Relaxed structures from a DFT study of interstitial O near the interface of Si4O5N2 on Si(001)

They can include metastable forms and reference structures, such as a clean host or a free molecule. Learned potentials proposed many of the starting structures, and made any amorphous part.

A periodic cell (H6N22O55Si154, charge -2), relaxed in r2SCAN:
237
Lattice="11.5491 0 0 0 11.5491 0 -0.5436 -0.5228 28.8671" pbc="T T T"
O 10.888 7.343 0.158
O 0.494 11.227 0.199
O 3.327 11.247 0.293
Si 10.409 11.367 0.475
Si 2.206 3.552 0.648
Si 9.081 3.76 0.639
O 5.18 6.043 0.6
Si 4.964 11.251 0.625
Si 4.593 7.545 0.678
Si 5.238 3.302 0.79
Si 9.454 7.445 1.031
Si 2.293 7.576 1.048
Si 1.885 11.302 1.097
O 7.666 3.218 1.582
Si 9.821 1.725 1.752
O 5.604 8.098 1.829
Si 5.497 5.23 2.041
Si 1.8 5.51 2.039
Si 9.554 9.589 1.953
Si 5.495 1.451 2.094
Si 1.903 1.791 2.213
Si 9.381 5.502 2.218
Si 5.585 9.685 2.29
Si 1.841 9.412 2.409
Si 7.68 2.038 2.846
Si 11.46 1.801 3.425
Si 11.397 5.559 3.42
Si 7.411 5.66 3.438
Si 7.649 9.755 3.428
Si 3.668 5.563 3.503
Si 11.346 9.447 3.515
Si 3.749 1.698 3.611
Si 3.729 9.569 3.743
Si 7.612 0.153 4.705
Si 7.533 3.652 4.688
Si 7.516 7.67 4.692
Si 11.405 3.685 4.837
Si 11.373 7.49 4.814
Si 11.396 11.424 4.811
Si 3.733 3.673 4.896
Si 3.725 7.513 4.877
Si 3.692 11.446 5.065
Si 9.451 -0.1 6.148
Si 9.432 3.697 6.138
Si 9.419 7.547 6.133
Si 1.773 3.678 6.216
Si 5.691 3.667 6.185
Si 1.757 7.539 6.184
Si 5.671 7.572 6.185
Si 5.744 11.43 6.18
Si 1.708 11.419 6.26
Si 9.478 1.787 7.548
Si 5.674 5.622 7.529
Si 9.445 5.627 7.519
Si 1.739 9.47 7.548
Si 5.637 9.503 7.541
Si 9.466 9.5 7.494
Si 1.748 1.78 7.603
Si 5.649 1.761 7.569
Si 1.772 5.624 7.565
Si -0.167 1.782 8.944
Si 3.708 1.756 8.908
Si 7.558 1.764 8.925
Si 3.726 5.636 8.903
Si 7.558 5.629 8.933
Si 11.376 5.637 8.912
Si 3.679 9.496 8.874
Si 7.56 9.493 8.898
Si 11.373 9.491 8.897
Si -0.155 -0.155 10.305
Si 3.678 -0.162 10.279
Si 7.543 -0.154 10.308
Si -0.155 3.699 10.282
Si 3.705 3.68 10.251
Si 7.541 3.682 10.265
Si -0.151 7.591 10.265
Si 3.683 7.596 10.251
Si 7.553 7.584 10.267
Si 9.456 3.648 11.609
Si 1.789 3.664 11.627
Si 5.617 3.689 11.623
Si 9.482 7.608 11.62
Si 5.606 7.66 11.605
Si 1.781 -0.165 11.683
Si 5.584 -0.155 11.656
Si 9.473 -0.15 11.675
Si 1.767 7.562 11.651
Si 9.498 5.617 12.838
Si 5.555 5.698 12.847
Si 5.577 1.762 13.015
Si 1.771 5.591 12.96
Si 1.76 1.762 13.055
Si 9.458 1.765 13.052
Si 1.818 9.467 13.076
Si 5.631 9.527 13.105
Si 9.465 9.499 13.069
Si 7.534 5.776 14.042
Si -0.199 5.444 14.249
Si 3.708 5.677 14.31
Si -0.17 1.715 14.44
Si 7.494 1.729 14.381
Si 3.686 1.817 14.437
Si -0.139 9.425 14.399
Si 3.727 9.464 14.525
Si 7.571 9.628 14.512
Si 7.341 3.862 15.289
Si -0.114 7.369 15.532
Si 7.543 7.552 15.59
Si -0.177 -0.23 15.813
Si 3.741 -0.097 15.82
Si -0.253 3.618 15.838
Si 3.621 3.812 15.751
Si 3.743 7.479 15.876
Si 7.629 -0.012 16.06
Si 9.076 3.862 16.752
Si 5.633 4.448 16.802
Si 9.497 7.087 16.78
Si 5.79 6.802 16.945
Si 1.693 6.886 16.937
Si 1.753 0.17 17.036
H 1.741 1.669 17.062
Si 1.712 4.375 17.072
Si 5.585 -0.039 17.315
N 9.293 5.432 17.418
Si 9.687 -0.034 17.483
O 8.31 2.766 17.789
O 1.373 7.85 18.241
O 5.363 10.112 18.217
N 5.654 1.345 18.438
O 6.047 3.957 18.354
N 9.778 7.635 18.423
O 10.242 1.127 18.542
O 6.29 6.978 18.505
O 9.484 10.238 18.47
Si 6.907 2.601 18.614
O 1.987 3.708 18.559
Si 9.701 6.007 18.955
Si 1.843 -0.057 19.375
Si 9.389 8.938 19.429
O 11.133 5.441 19.465
N 3.561 -0.103 19.623
O 3.412 8.669 19.577
Si 4.428 9.94 19.56
Si 1.802 8.374 19.704
Si 4.543 1.321 19.802
Si 7.137 7.061 19.889
Si 10.865 1.327 20.049
N 1.044 1.486 19.964
Si 1.924 3.037 20.04
N 7.798 8.666 20.015
O 7.411 2.317 20.116
N 8.48 5.919 20.125
N 1.184 9.99 20.079
N 3.485 2.521 20.58
O 1.351 7.098 20.689
O 7.56 -0.302 20.806
Si 0.435 5.697 20.832
O 10.368 9.026 20.774
O 5.414 9.706 20.818
O 10.589 -0.009 20.904
O 10.154 2.502 20.921
H 6.132 6.835 20.927
O 1.32 4.29 20.979
Si 7.019 9.743 21.078
Si 7.055 1.184 21.244
Si -0.113 10.199 21.202
N 5.374 1.16 21.351
Si 8.999 5.647 21.742
N 10.734 5.863 22.032
H 2.913 0.507 22.085
Si 3.883 1.605 22.087
O 8.61 4.152 22.224
Si 9.258 2.676 22.293
O 8.005 1.646 22.465
O 8.074 6.71 22.538
O 7.321 9.277 22.607
O 0.507 10.407 22.691
Si 7.213 7.823 23.331
O 5.62 7.457 23.353
O 3.942 2.044 23.65
O 10.17 2.465 23.597
Si 10.938 6.159 23.729
H 1.111 4.609 23.814
O 10.803 7.749 24.05
Si 0.978 10.914 24.196
H 7.078 4.359 24.331
N 0.822 5.438 24.318
O 3.201 8.102 24.321
O 2.491 -0.054 24.358
O 9.606 5.548 24.438
O 0.043 0.589 24.673
Si 4.682 7.523 24.679
Si 3.569 1.035 24.926
N 7.817 7.752 24.923
Si 10.452 1.69 24.999
N 7.074 4.976 25.129
N 0.856 9.492 25.128
O 4.568 6.032 25.335
Si 8.355 6.086 25.329
Si 10.884 8.754 25.335
O 4.894 0.24 25.398
O 9.769 9.916 25.385
Si 2.172 8.496 25.538
O 9.166 0.904 25.584
N 5.354 8.616 25.819
Si 1.299 5.53 25.987
N 7.259 10.539 26.025
O 3.007 1.944 26.13
O 10.896 2.802 26.06
Si 5.7 5.146 26.137
Si 7.035 8.822 26.052
O 1.767 7.069 26.187
Si 8.889 10.997 26.243
O 2.443 4.46 26.368
Si 5.914 -0.09 26.648
O 2.939 9.371 26.642
N 5.064 3.673 26.726
O 10.849 7.906 26.697
N 8.843 6.159 26.943
Si 3.384 3.294 27.007
N -0.032 5.252 27.04
Si 4.431 9.097 27.178
O 6.449 1.297 27.259
O 6.259 6.057 27.37
Si 10.428 6.512 27.438
Si -0.495 3.625 27.462
O 7.431 8.368 27.562
O 9.276 10.961 27.814
Si 6.098 2.787 27.867
N 5.093 10.527 27.868
Si 7.596 6.775 27.965
O 0.696 2.835 28.218
O 7.513 3.49 28.165
O 4.345 7.885 28.22
O 9.853 3.667 28.482
H 1.229 7.303 28.558
N 3.191 3.016 28.71

A periodic cell (H6N22O55Si154, charge -2), relaxed in r2SCAN:
237
Lattice="11.5491 0 0 0 11.5491 0 -0.5436 -0.5228 28.8671" pbc="T T T"
O 10.933 7.336 0.141
O 0.544 11.205 0.123
O 3.35 11.258 0.284
Si 10.473 11.4 0.38
Si 9.368 3.884 0.496
O 5.152 6.023 0.574
Si 4.583 7.537 0.64
Si 4.981 11.24 0.639
Si 2.176 3.573 0.658
Si 5.156 3.273 0.831
Si 9.494 7.486 1.005
Si 2.287 7.586 1.017
Si 1.9 11.298 1.076
Si 9.872 1.811 1.599
O 5.591 8.076 1.799
Si 9.579 9.633 1.945
Si 5.469 5.229 2.025
Si 1.789 5.527 2.023
O 8.366 1.439 2.166
Si 5.322 1.458 2.17
Si 1.812 1.796 2.179
Si 9.395 5.526 2.198
Si 5.572 9.655 2.291
Si 1.838 9.414 2.392
Si 7.296 1.673 3.401
Si 11.384 1.843 3.406
Si 7.395 5.595 3.39
Si 11.399 5.567 3.421
Si 7.642 9.652 3.4
Si 3.648 5.558 3.499
Si 11.346 9.458 3.511
Si 3.583 1.714 3.657
Si 3.713 9.555 3.736
Si 7.455 3.657 4.747
Si 7.504 7.6 4.698
Si 11.364 3.701 4.843
Si 11.348 7.499 4.817
Si 11.348 11.438 4.794
Si 3.661 3.687 4.917
Si 3.693 7.507 4.882
Si 7.515 11.433 4.898
Si 3.613 11.425 5.066
Si 9.403 7.526 6.143
Si 1.715 3.688 6.245
Si 5.606 3.67 6.226
Si 9.395 3.688 6.151
Si 1.727 7.533 6.193
Si 5.64 7.545 6.184
Si 9.456 11.435 6.204
Si 1.643 11.411 6.273
Si 5.602 11.39 6.278
Si 9.411 5.617 7.534
Si 9.43 9.47 7.512
Si 1.711 1.776 7.61
Si 5.604 1.762 7.604
Si 9.441 1.79 7.57
Si 1.724 5.628 7.582
Si 5.625 5.619 7.559
Si 5.589 9.446 7.586
Si 1.694 9.457 7.556
Si 3.66 1.749 8.932
Si 7.522 1.755 8.947
Si 3.677 5.631 8.925
Si 7.521 5.623 8.946
Si 11.339 5.626 8.931
Si 3.626 9.472 8.903
Si 7.527 9.482 8.92
Si 11.337 9.476 8.917
Si 11.35 1.774 8.958
Si -0.192 -0.162 10.319
Si 3.646 -0.174 10.296
Si 7.51 -0.166 10.326
Si -0.181 3.691 10.3
Si 3.67 3.675 10.27
Si 7.51 3.677 10.278
Si -0.189 7.578 10.283
Si 3.641 7.577 10.282
Si 7.521 7.573 10.285
Si 9.426 3.639 11.619
Si 1.759 3.655 11.644
Si 5.587 3.684 11.63
Si 9.449 7.601 11.633
Si 5.576 7.652 11.614
Si 1.747 -0.172 11.691
Si 5.553 -0.162 11.667
Si 9.442 -0.157 11.688
Si 1.73 7.551 11.666
Si 9.472 5.609 12.846
Si 5.533 5.689 12.855
Si 5.552 1.757 13.017
Si 1.744 5.583 12.973
Si 1.739 1.752 13.067
Si 9.431 1.757 13.062
Si 1.793 9.459 13.077
Si 5.605 9.521 13.115
Si 9.434 9.491 13.079
Si 7.509 5.769 14.055
Si -0.224 5.435 14.26
Si 3.688 5.673 14.317
Si -0.194 1.71 14.449
Si 7.468 1.727 14.389
Si 3.671 1.814 14.444
Si -0.161 9.417 14.399
Si 3.699 9.458 14.532
Si 7.544 9.621 14.526
Si 7.317 3.857 15.301
Si -0.133 7.365 15.53
Si 7.514 7.545 15.599
Si -0.194 -0.24 15.809
Si 3.734 -0.1 15.821
Si -0.268 3.615 15.845
Si 3.607 3.807 15.754
Si 3.722 7.476 15.879
Si 7.619 -0.02 16.057
Si 9.065 3.86 16.751
Si 5.614 4.447 16.811
Si 9.477 7.091 16.77
Si 1.675 6.877 16.924
Si 1.741 0.18 17.021
Si 5.768 6.792 16.951
H 1.709 1.677 17.063
Si 1.696 4.382 17.059
Si 5.583 -0.044 17.309
N 9.278 5.433 17.416
Si 9.677 -0.039 17.469
O 8.307 2.77 17.806
O 1.361 7.849 18.232
O 5.367 10.114 18.229
N 5.656 1.339 18.444
O 6.031 3.953 18.367
N 9.772 7.637 18.421
O 10.243 1.118 18.534
O 6.269 6.979 18.52
O 9.476 10.246 18.48
Si 6.899 2.604 18.614
O 1.982 3.72 18.555
Si 9.699 6.008 18.941
Si 1.844 -0.052 19.351
Si 9.387 8.939 19.423
O 11.13 5.439 19.458
N 3.557 -0.104 19.633
O 3.411 8.668 19.579
Si 4.425 9.94 19.56
Si 1.8 8.376 19.683
Si 4.543 1.317 19.796
Si 7.135 7.061 19.883
Si 10.869 1.328 20.028
N 1.047 1.491 19.957
Si 1.926 3.041 20.025
N 7.799 8.665 20.019
O 7.397 2.328 20.125
N 8.484 5.924 20.124
N 1.18 9.993 20.051
N 3.489 2.529 20.573
O 1.354 7.102 20.682
O 7.557 -0.3 20.811
Si 0.446 5.699 20.809
O 10.367 9.034 20.774
O 5.409 9.703 20.826
O 10.604 0.008 20.919
O 10.142 2.514 20.877
H 6.155 6.834 20.947
O 1.329 4.296 20.979
Si 7.015 9.745 21.068
Si 7.047 1.187 21.241
Si -0.103 10.204 21.176
N 5.367 1.155 21.357
Si 9.016 5.648 21.725
N 10.75 5.862 22.022
H 2.889 0.546 22.097
Si 3.881 1.623 22.075
Si 9.256 2.679 22.247
O 8.619 4.161 22.227
O 8.007 1.652 22.46
O 8.113 6.7 22.562
O 7.323 9.28 22.605
O 0.556 10.391 22.66
Si 7.243 7.825 23.315
O 5.657 7.427 23.366
O 10.203 2.466 23.53
O 3.965 2.065 23.645
H 1.282 4.746 23.714
Si 10.975 6.167 23.704
O 10.831 7.756 24.035
Si 1.037 10.912 24.144
H 7.093 4.393 24.346
N 0.888 5.483 24.283
O 3.254 8.106 24.32
O 2.548 -0.057 24.361
O 9.665 5.552 24.459
O 0.096 0.588 24.604
Si 4.729 7.523 24.689
Si 3.606 1.057 24.916
Si 10.525 1.701 24.912
N 7.851 7.768 24.914
N 0.903 9.505 25.101
N 7.129 4.968 25.176
Si 8.401 6.108 25.318
Si 10.926 8.778 25.296
O 9.807 9.941 25.309
O 4.939 0.29 25.422
O 4.623 6.041 25.381
Si 2.225 8.533 25.525
O 9.244 0.951 25.563
N 5.396 8.638 25.814
O -0.489 2.825 25.928
Si 1.379 5.583 25.939
Si 7.076 8.852 26.027
N 7.299 10.575 25.994
O 3.043 1.971 26.124
Si 5.754 5.156 26.183
O 1.839 7.109 26.195
Si 8.938 11.025 26.168
O 2.492 4.487 26.365
O 2.989 9.42 26.624
Si 5.961 -0.067 26.655
O 10.887 7.961 26.684
N 5.11 3.686 26.805
N 8.888 6.205 26.933
Si 3.412 3.308 27.011
N 0.03 5.31 26.968
Si 4.472 9.121 27.171
O 6.519 1.314 27.291
Si -0.382 3.674 27.297
O 6.32 6.054 27.422
Si 10.479 6.558 27.408
O 7.462 8.411 27.545
O 9.33 10.953 27.734
N 5.138 10.548 27.88
Si 6.073 2.746 27.955
Si 7.649 6.828 27.954
O 0.668 2.876 28.214
O 9.828 3.724 28.15
O 4.365 7.891 28.194
O 7.417 3.437 28.52
H 1.229 7.329 28.529
N 3.164 3.006 28.709

A periodic cell (H6N22O55Si154), relaxed in r2SCAN:
237
Lattice="11.5491 0 0 0 11.5491 0 -0.5436 -0.5228 28.8671" pbc="T T T"
O 10.916 7.25 0.166
Si 9.297 3.542 0.302
O 0.414 11.318 0.263
O 3.309 11.32 0.303
Si 10.319 11.359 0.487
Si 2.285 3.56 0.627
O 5.192 6.034 0.636
Si 4.952 11.248 0.598
Si 4.578 7.528 0.676
Si 5.339 3.356 0.795
Si 9.484 7.494 1.007
Si 2.278 7.588 1.025
Si 1.854 11.345 1.099
O 8.828 4.532 1.467
Si 9.585 1.69 1.761
O 5.567 8.103 1.836
Si 1.804 5.523 2.018
Si 9.562 9.595 1.959
Si 5.522 1.49 2.076
Si 5.527 5.274 2.093
Si 1.864 1.833 2.195
Si 5.533 9.69 2.289
Si 1.826 9.432 2.38
Si 9.304 5.754 2.459
Si 7.605 1.75 3.236
Si 11.371 1.887 3.365
Si 7.615 9.701 3.396
Si 3.655 5.574 3.513
Si 11.42 5.59 3.454
Si 11.346 9.477 3.514
Si 3.73 1.748 3.589
Si 7.323 5.755 3.603
Si 3.692 9.585 3.744
Si 7.508 3.688 4.739
Si 11.371 -0.065 4.765
Si 7.591 -0.013 4.817
Si 11.358 7.535 4.834
Si 7.459 7.738 4.824
Si 3.706 3.695 4.909
Si 11.38 3.714 4.852
Si 3.695 7.535 4.885
Si 3.655 -0.066 5.033
Si 1.678 -0.078 6.239
Si 5.661 -0.086 6.222
Si 9.489 -0.07 6.188
Si 1.75 3.696 6.23
Si 5.649 3.693 6.216
Si 9.422 3.725 6.169
Si 1.737 7.568 6.203
Si 9.413 7.58 6.172
Si 5.598 7.623 6.253
Si 9.422 5.656 7.548
Si 1.712 9.516 7.538
Si 9.454 9.527 7.529
Si 1.726 1.805 7.616
Si 5.625 1.797 7.602
Si 9.46 1.821 7.578
Si 1.746 5.647 7.575
Si 5.647 5.652 7.56
Si 5.595 9.545 7.594
Si 3.678 1.78 8.93
Si 7.538 1.784 8.949
Si 3.695 5.656 8.92
Si 11.358 5.656 8.93
Si 3.632 9.543 8.9
Si 7.538 9.526 8.921
Si 11.366 9.524 8.916
Si 11.369 1.805 8.965
Si 7.534 5.654 8.955
Si -0.171 -0.129 10.327
Si 3.651 -0.129 10.308
Si 7.524 -0.13 10.333
Si -0.173 3.722 10.301
Si 3.682 3.703 10.269
Si 7.522 3.706 10.283
Si -0.169 7.614 10.274
Si 3.658 7.624 10.257
Si 7.533 7.61 10.282
Si 1.771 3.682 11.645
Si 5.597 3.708 11.636
Si 9.438 3.667 11.624
Si 9.465 7.63 11.63
Si 5.582 7.684 11.612
Si 1.76 -0.14 11.708
Si 5.564 -0.134 11.673
Si 9.457 -0.13 11.693
Si 1.748 7.583 11.661
Si 9.481 5.637 12.846
Si 5.536 5.719 12.852
Si 5.561 1.782 13.027
Si 1.755 5.611 12.97
Si 1.744 1.783 13.076
Si 9.443 1.785 13.066
Si 1.803 9.485 13.088
Si 5.614 9.544 13.117
Si 9.449 9.515 13.08
Si 7.515 5.794 14.047
Si -0.215 5.456 14.255
Si 3.694 5.692 14.316
Si 7.479 1.743 14.389
Si 3.674 1.831 14.449
Si -0.153 9.438 14.406
Si -0.186 1.728 14.453
Si 3.712 9.476 14.535
Si 7.555 9.642 14.519
Si 7.325 3.877 15.291
Si -0.126 7.38 15.533
Si 7.525 7.566 15.596
Si -0.188 -0.221 15.819
Si 3.733 -0.087 15.826
Si -0.265 3.63 15.844
Si 3.612 3.826 15.756
Si 3.731 7.49 15.883
Si 7.619 0 16.063
Si 9.065 3.87 16.75
Si 5.623 4.457 16.811
Si 9.483 7.096 16.775
Si 1.681 6.891 16.936
Si 1.745 0.182 17.036
Si 5.777 6.81 16.954
H 1.728 1.681 17.056
Si 1.702 4.384 17.075
Si 5.579 -0.035 17.319
N 9.285 5.44 17.409
Si 9.675 -0.029 17.486
O 8.303 2.771 17.784
O 1.362 7.855 18.237
O 5.366 10.115 18.219
N 5.65 1.351 18.437
O 6.043 3.961 18.358
N 9.77 7.641 18.415
O 10.236 1.128 18.543
O 6.278 6.978 18.513
O 9.462 10.242 18.468
Si 6.903 2.604 18.615
O 1.983 3.711 18.556
Si 9.703 6.012 18.944
Si 1.842 -0.055 19.372
Si 9.377 8.939 19.423
O 11.137 5.445 19.45
N 3.56 -0.104 19.62
O 3.413 8.668 19.567
Si 4.428 9.939 19.56
Si 1.804 8.376 19.696
Si 4.54 1.321 19.799
Si 7.135 7.054 19.89
Si 10.865 1.324 20.046
N 1.043 1.486 19.961
Si 1.923 3.036 20.035
N 7.793 8.659 20.02
O 7.411 2.31 20.115
N 8.485 5.915 20.118
N 1.183 9.99 20.069
N 3.482 2.521 20.58
O 1.356 7.099 20.683
O 7.558 -0.312 20.818
Si 0.445 5.698 20.813
O 10.362 9.02 20.763
O 5.408 9.7 20.824
O 10.594 -0.01 20.909
O 10.153 2.499 20.916
H 6.144 6.818 20.939
O 1.325 4.293 20.976
Si 7.013 9.735 21.081
Si 7.049 1.177 21.242
Si -0.117 10.189 21.183
N 5.369 1.155 21.35
Si 9.015 5.634 21.724
N 10.748 5.856 22.021
H 2.903 0.507 22.084
Si 3.878 1.599 22.08
O 8.618 4.149 22.226
Si 9.25 2.666 22.279
O 7.995 1.644 22.466
O 8.108 6.687 22.552
O 7.32 9.258 22.614
O 0.501 10.358 22.68
Si 7.235 7.799 23.319
O 5.646 7.412 23.353
O 10.157 2.446 23.591
O 3.94 2.025 23.654
H 1.272 4.713 23.704
Si 10.965 6.137 23.711
O 10.8 7.718 24.075
Si 0.968 10.875 24.169
O 2.468 -0.071 24.349
H 7.087 4.372 24.289
N 0.868 5.432 24.289
O 3.223 8.073 24.312
O 9.659 5.502 24.454
O 0.013 0.532 24.65
Si 4.701 7.487 24.665
Si 3.563 0.997 24.904
N 7.841 7.713 24.921
Si 10.447 1.648 24.964
N 7.115 4.936 25.127
N 0.865 9.463 25.125
O 4.601 6 25.344
Si 8.396 6.051 25.311
Si 10.897 8.726 25.348
O 4.866 0.149 25.356
O 9.78 9.886 25.43
Si 2.19 8.481 25.52
O 9.162 0.891 25.6
N 5.369 8.57 25.818
Si 1.367 5.523 25.939
O 10.947 2.745 26.029
Si 7.051 8.775 26.037
N 7.255 10.492 26.007
O 3.052 1.899 26.149
Si 5.742 5.116 26.123
O 1.814 7.053 26.191
Si 8.875 10.977 26.237
O 2.496 4.438 26.352
Si 5.872 -0.186 26.6
O 2.949 9.344 26.642
N 5.11 3.63 26.704
O 10.875 7.887 26.727
N 8.88 6.106 26.942
Si 3.426 3.262 26.987
N 0.031 5.238 26.995
Si 4.434 9.034 27.168
O 6.343 1.195 27.253
Si -0.326 3.6 27.363
O 6.307 5.961 27.407
Si 10.468 6.475 27.427
O 7.442 8.322 27.553
Si 6.129 2.707 27.786
O 9.21 10.973 27.83
Si 7.632 6.737 27.949
N 5.085 10.46 27.866
O 7.66 3.18 27.975
O 0.867 2.832 28.127
O 4.355 7.815 28.2
O 10.068 3.616 28.472
H 1.226 7.311 28.531
N 3.298 3.019 28.725

A periodic cell (H6N22O55Si154), relaxed in r2SCAN:
237
Lattice="11.5491 0 0 0 11.5491 0 -0.5436 -0.5228 28.8671" pbc="T T T"
O 10.907 7.281 0.151
O 0.428 11.263 0.218
O 3.269 11.241 0.251
Si 10.341 11.347 0.423
Si 2.209 3.54 0.646
Si 9.291 3.804 0.588
O 5.163 6.003 0.609
Si 4.573 7.511 0.645
Si 4.905 11.209 0.564
Si 5.231 3.282 0.83
Si 9.464 7.408 0.996
Si 2.272 7.568 1.013
Si 1.842 11.3 1.081
Si 9.603 1.671 1.709
O 5.562 8.07 1.816
Si 9.556 9.551 1.936
Si 5.44 1.374 2.041
Si 1.781 5.509 2.018
Si 5.479 5.239 2.072
Si 1.832 1.791 2.201
Si 9.338 5.497 2.253
Si 5.528 9.66 2.26
Si 1.817 9.403 2.381
Si 7.597 1.437 3.034
Si 11.335 1.832 3.385
Si 11.384 5.557 3.421
Si 7.617 9.682 3.362
Si 3.634 5.561 3.507
Si 7.37 5.791 3.459
Si 11.332 9.447 3.506
Si 3.704 1.708 3.602
O 7.566 2.961 3.624
Si 3.693 9.563 3.731
Si 7.496 7.734 4.733
Si 7.583 -0.075 4.823
Si 11.36 3.696 4.842
Si 11.349 7.499 4.812
Si 11.364 11.442 4.775
Si 3.7 3.68 4.901
Si 7.497 3.98 4.911
Si 3.694 7.518 4.876
Si 3.638 11.448 5.04
Si 1.667 -0.107 6.249
Si 5.65 -0.096 6.216
Si 9.483 -0.08 6.188
Si 1.737 3.68 6.218
Si 9.446 3.769 6.232
Si 1.73 7.545 6.187
Si 5.628 7.601 6.199
Si 9.412 7.577 6.152
Si 5.603 3.733 6.272
Si 1.706 9.487 7.539
Si 9.45 9.518 7.526
Si 1.72 1.79 7.609
Si 5.624 1.792 7.598
Si 9.45 1.819 7.578
Si 1.741 5.634 7.571
Si 5.628 5.685 7.591
Si 9.438 5.693 7.587
Si 5.606 9.521 7.567
Si 3.674 1.772 8.923
Si 3.678 5.668 8.937
Si 3.639 9.521 8.884
Si 7.535 9.516 8.916
Si 11.362 9.512 8.918
Si 7.533 1.78 8.951
Si 11.364 1.798 8.963
Si 7.531 5.659 8.967
Si 11.372 5.671 8.952
Si -0.172 -0.136 10.325
Si 3.652 -0.143 10.294
Si 7.521 -0.137 10.33
Si -0.175 3.718 10.299
Si 3.682 3.699 10.264
Si 7.519 3.704 10.284
Si -0.163 7.62 10.295
Si 3.649 7.627 10.273
Si 7.529 7.611 10.293
Si 1.77 3.679 11.643
Si 5.594 3.705 11.636
Si 9.437 3.664 11.624
Si 9.463 7.629 11.639
Si 5.579 7.682 11.62
Si 1.762 -0.147 11.702
Si 5.561 -0.141 11.67
Si 9.455 -0.135 11.691
Si 1.748 7.591 11.681
Si 9.48 5.633 12.849
Si 5.535 5.715 12.855
Si 5.56 1.777 13.025
Si 1.756 5.607 12.973
Si 1.746 1.778 13.071
Si 9.443 1.78 13.064
Si 1.804 9.49 13.1
Si 5.612 9.544 13.121
Si 9.448 9.515 13.085
Si 7.514 5.79 14.05
Si -0.215 5.454 14.257
Si 3.694 5.69 14.32
Si 7.478 1.74 14.389
Si 3.674 1.829 14.448
Si -0.154 9.438 14.411
Si -0.185 1.725 14.45
Si 3.714 9.478 14.543
Si 7.554 9.641 14.523
Si 7.326 3.873 15.294
Si -0.126 7.38 15.534
Si 7.526 7.564 15.598
Si -0.186 -0.221 15.821
Si 3.735 -0.084 15.83
Si -0.264 3.627 15.844
Si 3.612 3.823 15.757
Si 3.732 7.489 15.886
Si 7.62 -0.001 16.065
Si 9.066 3.87 16.753
Si 5.624 4.455 16.813
Si 9.486 7.098 16.779
Si 1.681 6.892 16.939
Si 1.746 0.182 17.039
Si 5.779 6.808 16.955
H 1.728 1.681 17.058
Si 1.703 4.383 17.075
Si 5.581 -0.033 17.322
N 9.288 5.441 17.41
Si 9.678 -0.031 17.486
O 8.305 2.772 17.789
O 1.361 7.856 18.239
O 5.364 10.115 18.218
N 5.653 1.349 18.443
O 6.043 3.96 18.36
N 9.775 7.642 18.421
O 10.242 1.129 18.537
O 6.282 6.979 18.513
O 9.467 10.243 18.471
Si 6.905 2.605 18.619
O 1.987 3.71 18.556
Si 9.707 6.011 18.946
Si 1.846 -0.054 19.374
Si 9.383 8.941 19.43
O 11.141 5.444 19.45
N 3.563 -0.103 19.625
O 3.412 8.668 19.567
Si 4.427 9.938 19.559
Si 1.803 8.377 19.699
Si 4.544 1.321 19.806
Si 7.14 7.054 19.89
Si 10.869 1.328 20.041
N 1.047 1.488 19.961
Si 1.927 3.037 20.035
N 7.798 8.659 20.023
O 7.412 2.312 20.12
N 8.488 5.913 20.118
N 1.185 9.993 20.073
N 3.487 2.524 20.581
O 1.355 7.099 20.686
O 7.557 -0.312 20.82
Si 0.447 5.696 20.814
O 10.367 9.029 20.772
O 5.408 9.698 20.822
O 10.595 -0.002 20.907
O 10.154 2.508 20.901
H 6.147 6.819 20.938
O 1.33 4.293 20.976
Si 7.013 9.734 21.081
Si 7.053 1.178 21.247
Si -0.111 10.201 21.19
N 5.372 1.159 21.359
Si 9.015 5.63 21.724
N 10.749 5.845 22.022
H 2.905 0.518 22.095
Si 3.881 1.611 22.085
O 8.617 4.146 22.227
Si 9.259 2.667 22.271
O 8.009 1.64 22.466
O 8.106 6.684 22.55
O 7.309 9.255 22.613
O 0.517 10.395 22.682
O 5.642 7.392 23.348
Si 7.228 7.794 23.314
O 10.188 2.447 23.567
O 3.938 2.05 23.656
H 1.258 4.682 23.731
Si 10.964 6.125 23.712
O 10.818 7.711 24.054
Si 0.995 10.895 24.177
H 7.076 4.356 24.317
N 0.86 5.414 24.303
O 3.219 8.051 24.308
O 2.505 -0.068 24.371
O 9.648 5.508 24.453
O 0.055 0.562 24.671
Si 4.7 7.471 24.662
Si 3.576 1.033 24.918
N 7.834 7.718 24.915
Si 10.463 1.664 24.953
N 0.872 9.47 25.112
N 7.111 4.921 25.155
O 4.597 5.986 25.349
Si 8.384 6.056 25.31
Si 10.901 8.733 25.316
O 4.912 0.255 25.401
O 9.778 9.892 25.355
Si 2.189 8.477 25.512
O 9.17 0.894 25.554
N 5.371 8.573 25.798
O 10.912 2.773 26.027
Si 1.348 5.523 25.958
Si 7.048 8.795 26.024
N 7.258 10.516 25.997
O 3.03 1.932 26.148
Si 5.733 5.113 26.149
O 1.793 7.058 26.192
Si 8.888 10.978 26.184
O 2.485 4.457 26.399
Si 5.922 -0.115 26.633
O 2.958 9.351 26.619
O 10.857 7.907 26.702
N 5.105 3.642 26.782
N 8.866 6.127 26.937
Si 3.409 3.272 27.02
N 0.003 5.245 27.004
Si 4.444 9.055 27.143
O 6.474 1.257 27.302
Si -0.4 3.615 27.378
O 6.288 6.002 27.402
Si 10.453 6.5 27.414
O 7.439 8.351 27.545
N 5.089 10.492 27.845
O 9.251 10.942 27.766
Si 6.096 2.727 27.912
Si 7.619 6.765 27.94
O 0.759 2.824 28.169
O 4.355 7.844 28.194
O 7.482 3.396 28.416
O 9.952 3.638 28.439
H 1.21 7.302 28.525
N 3.216 2.986 28.741
